Relaxed structures: Ta2V3

Hydrostatic pressure was applied to Ta2V3. The atoms and the lattice relaxed at each pressure.

Ta2V3 (Fmmm), relaxed in GAM (VASP):
{"group": "Fmmm", "cell": {"a": 3.188, "b": 4.542, "c": 21.531}, "sites": [["Ta", "8i", 0, 0, 0.1934], ["V", "4a", 0, 0, 0], ["V", "8i", 0, 0, 0.4095]]}

Ta2V3 (Fmmm), relaxed in r2SCAN+SOC (our DFT code):
{"group": "Fmmm", "cell": {"a": 3.175, "b": 4.553, "c": 21.106}, "sites": [["Ta", "8i", 0, 0, 0.1919], ["V", "4a", 0, 0, 0], ["V", "8i", 0, 0, 0.4111]]}

Ta2V3 (Fmmm), relaxed in HSE12s (our DFT code):
{"group": "Fmmm", "cell": {"a": 3.21, "b": 4.579, "c": 20.663}, "sites": [["Ta", "8i", 0, 0, 0.1897], ["V", "4a", 0, 0, 0], ["V", "8i", 0, 0, 0.4116]]}

Ta2V3 (Fmmm), relaxed in rev-vdW-DF2 (CP2K):
{"group": "Fmmm", "cell": {"a": 3.166, "b": 4.554, "c": 21.167}, "sites": [["Ta", "8i", 0, 0, 0.1922], ["V", "4a", 0, 0, 0], ["V", "8i", 0, 0, 0.411]]}

Ta2V3 (Fmmm), at 4 GPa, relaxed in r2SCAN (our DFT code):
{"group": "Fmmm", "cell": {"a": 3.154, "b": 4.515, "c": 21.016}, "sites": [["Ta", "8i", 0, 0, 0.1919], ["V", "4a", 0, 0, 0], ["V", "8i", 0, 0, 0.4112]]}

Ta2V3 (Fmmm), at 4 GPa, relaxed in PBEsol (our DFT code):
{"group": "Fmmm", "cell": {"a": 3.126, "b": 4.478, "c": 20.914}, "sites": [["Ta", "8i", 0, 0, 0.1921], ["V", "4a", 0, 0, 0], ["V", "8i", 0, 0, 0.4113]]}

Ta2V3 (Fmmm), at 4 GPa, relaxed in GAM (VASP):
{"group": "Fmmm", "cell": {"a": 3.167, "b": 4.513, "c": 21.358}, "sites": [["Ta", "8i", 0, 0, 0.1933], ["V", "4a", 0, 0, 0], ["V", "8i", 0, 0, 0.4097]]}

Ta2V3 (Fmmm), at 4 GPa, relaxed in HSE06 (our DFT code):
{"group": "Fmmm", "cell": {"a": 3.175, "b": 4.538, "c": 20.655}, "sites": [["Ta", "8i", 0, 0, 0.1904], ["V", "4a", 0, 0, 0], ["V", "8i", 0, 0, 0.4117]]}

Ta2V3 (Fmmm), at 4 GPa, relaxed in rev-vdW-DF2 (CP2K):
{"group": "Fmmm", "cell": {"a": 3.146, "b": 4.524, "c": 21.009}, "sites": [["Ta", "8i", 0, 0, 0.1922], ["V", "4a", 0, 0, 0], ["V", "8i", 0, 0, 0.4111]]}

Ta2V3 (Fmmm), at 8 GPa, relaxed in r2SCAN (our DFT code):
{"group": "Fmmm", "cell": {"a": 3.135, "b": 4.488, "c": 20.874}, "sites": [["Ta", "8i", 0, 0, 0.1919], ["V", "4a", 0, 0, 0], ["V", "8i", 0, 0, 0.4113]]}

Ta2V3 (Fmmm), at 8 GPa, relaxed in PBEsol (our DFT code):
{"group": "Fmmm", "cell": {"a": 3.108, "b": 4.454, "c": 20.771}, "sites": [["Ta", "8i", 0, 0, 0.192], ["V", "4a", 0, 0, 0], ["V", "8i", 0, 0, 0.4114]]}

Ta2V3 (Fmmm), at 8 GPa, relaxed in GAM (VASP):
{"group": "Fmmm", "cell": {"a": 3.148, "b": 4.486, "c": 21.196}, "sites": [["Ta", "8i", 0, 0, 0.1931], ["V", "4a", 0, 0, 0], ["V", "8i", 0, 0, 0.4098]]}

Ta2V3 (Fmmm), at 8 GPa, relaxed in HSE06 (our DFT code):
{"group": "Fmmm", "cell": {"a": 3.155, "b": 4.514, "c": 20.511}, "sites": [["Ta", "8i", 0, 0, 0.1905], ["V", "4a", 0, 0, 0], ["V", "8i", 0, 0, 0.4119]]}

Ta2V3 (Fmmm), at 8 GPa, relaxed in rev-vdW-DF2 (CP2K):
{"group": "Fmmm", "cell": {"a": 3.126, "b": 4.497, "c": 20.863}, "sites": [["Ta", "8i", 0, 0, 0.1922], ["V", "4a", 0, 0, 0], ["V", "8i", 0, 0, 0.4111]]}

Ta2V3 (Fmmm), at 12 GPa, relaxed in r2SCAN (our DFT code):
{"group": "Fmmm", "cell": {"a": 3.118, "b": 4.463, "c": 20.739}, "sites": [["Ta", "8i", 0, 0, 0.1918], ["V", "4a", 0, 0, 0], ["V", "8i", 0, 0, 0.4114]]}

Ta2V3 (Fmmm), at 12 GPa, relaxed in PBEsol (our DFT code):
{"group": "Fmmm", "cell": {"a": 3.09, "b": 4.432, "c": 20.638}, "sites": [["Ta", "8i", 0, 0, 0.192], ["V", "4a", 0, 0, 0], ["V", "8i", 0, 0, 0.4114]]}

Ta2V3 (Fmmm), at 12 GPa, relaxed in GAM (VASP):
{"group": "Fmmm", "cell": {"a": 3.13, "b": 4.461, "c": 21.044}, "sites": [["Ta", "8i", 0, 0, 0.193], ["V", "4a", 0, 0, 0], ["V", "8i", 0, 0, 0.41]]}

Ta2V3 (Fmmm), at 12 GPa, relaxed in r2SCAN+SOC (our DFT code):
{"group": "Fmmm", "cell": {"a": 3.118, "b": 4.471, "c": 20.684}, "sites": [["Ta", "8i", 0, 0, 0.1918], ["V", "4a", 0, 0, 0], ["V", "8i", 0, 0, 0.4113]]}

Ta2V3 (Fmmm), at 12 GPa, relaxed in HSE06 (our DFT code):
{"group": "Fmmm", "cell": {"a": 3.137, "b": 4.491, "c": 20.375}, "sites": [["Ta", "8i", 0, 0, 0.1905], ["V", "4a", 0, 0, 0], ["V", "8i", 0, 0, 0.412]]}

Ta2V3 (Fmmm), at 12 GPa, relaxed in HSE12s (our DFT code):
{"group": "Fmmm", "cell": {"a": 3.144, "b": 4.493, "c": 20.34}, "sites": [["Ta", "8i", 0, 0, 0.1901], ["V", "4a", 0, 0, 0], ["V", "8i", 0, 0, 0.4118]]}

Ta2V3 (Fmmm), at 12 GPa, relaxed in rev-vdW-DF2 (CP2K):
{"group": "Fmmm", "cell": {"a": 3.109, "b": 4.473, "c": 20.727}, "sites": [["Ta", "8i", 0, 0, 0.1921], ["V", "4a", 0, 0, 0], ["V", "8i", 0, 0, 0.4112]]}
